Relaxed structures: TiMnTe4

In TiMnTe4, every Ti atom was replaced by Zr, Mo or Hf. Each began in the structure of TiMnTe4, and the atoms and the lattice relaxed within its symmetry.

TiMnTe4 (P-3m1), spin-polarized, relaxed in r2SCAN+rVV10 (VASP):
{"group": "P-3m1", "cell": {"a": 3.841, "c": 12.795}, "sites": [["Mn", "1a", 0, 0, 0], ["Te", "2d", "1/3", "2/3", 0.1198], ["Te", "2d", "1/3", "2/3", 0.6307], ["Ti", "1b", 0, 0, 0.5]]}

ZrMnTe4 (P-3m1), spin-polarized, relaxed in rev-vdW-DF2 (VASP):
{"group": "P-3m1", "cell": {"a": 3.868, "c": 12.611}, "sites": [["Mn", "1a", 0, 0, 0], ["Te", "2d", "1/3", "2/3", 0.1172], ["Te", "2d", "1/3", "2/3", 0.6461], ["Zr", "1b", 0, 0, 0.5]]}

MoMnTe4 (P-3m1), spin-polarized, unstable to distortion according to a learned potential, relaxed in r2SCAN+rVV10 (VASP):
{"group": "P-3m1", "cell": {"a": 3.656, "c": 13.721}, "sites": [["Mn", "1a", 0, 0, 0], ["Mo", "1b", 0, 0, 0.5], ["Te", "2d", "1/3", "2/3", 0.1209], ["Te", "2d", "1/3", "2/3", 0.629]]}

MoMnTe4 (P-3m1), spin-polarized, unstable to distortion according to a learned potential, relaxed in rev-vdW-DF2 (VASP):
{"group": "P-3m1", "cell": {"a": 3.608, "c": 13.526}, "sites": [["Mn", "1a", 0, 0, 0], ["Mo", "1b", 0, 0, 0.5], ["Te", "2d", "1/3", "2/3", 0.1195], ["Te", "2d", "1/3", "2/3", 0.6334]]}

HfMnTe4 (P-3m1), spin-polarized, relaxed in rev-vdW-DF2 (VASP):
{"group": "P-3m1", "cell": {"a": 3.864, "c": 12.67}, "sites": [["Hf", "1b", 0, 0, 0.5], ["Mn", "1a", 0, 0, 0], ["Te", "2d", "1/3", "2/3", 0.1169], ["Te", "2d", "1/3", "2/3", 0.6428]]}

ZrMnTe4 (P-3m1), held on the lattice of TiMnTe4, spin-polarized, relaxed in r2SCAN+rVV10 (VASP):
{"group": "P-3m1", "cell": {"a": 3.841, "c": 12.794}, "sites": [["Mn", "1a", 0, 0, 0], ["Te", "2d", "1/3", "2/3", 0.1187], ["Te", "2d", "1/3", "2/3", 0.6435], ["Zr", "1b", 0, 0, 0.5]]}

ZrMnTe4 (P-3m1), held on the lattice of TiMnTe4, spin-polarized, relaxed in rev-vdW-DF2 (VASP):
{"group": "P-3m1", "cell": {"a": 3.764, "c": 12.568}, "sites": [["Mn", "1a", 0, 0, 0], ["Te", "2d", "1/3", "2/3", 0.1201], ["Te", "2d", "1/3", "2/3", 0.6497], ["Zr", "1b", 0, 0, 0.5]]}
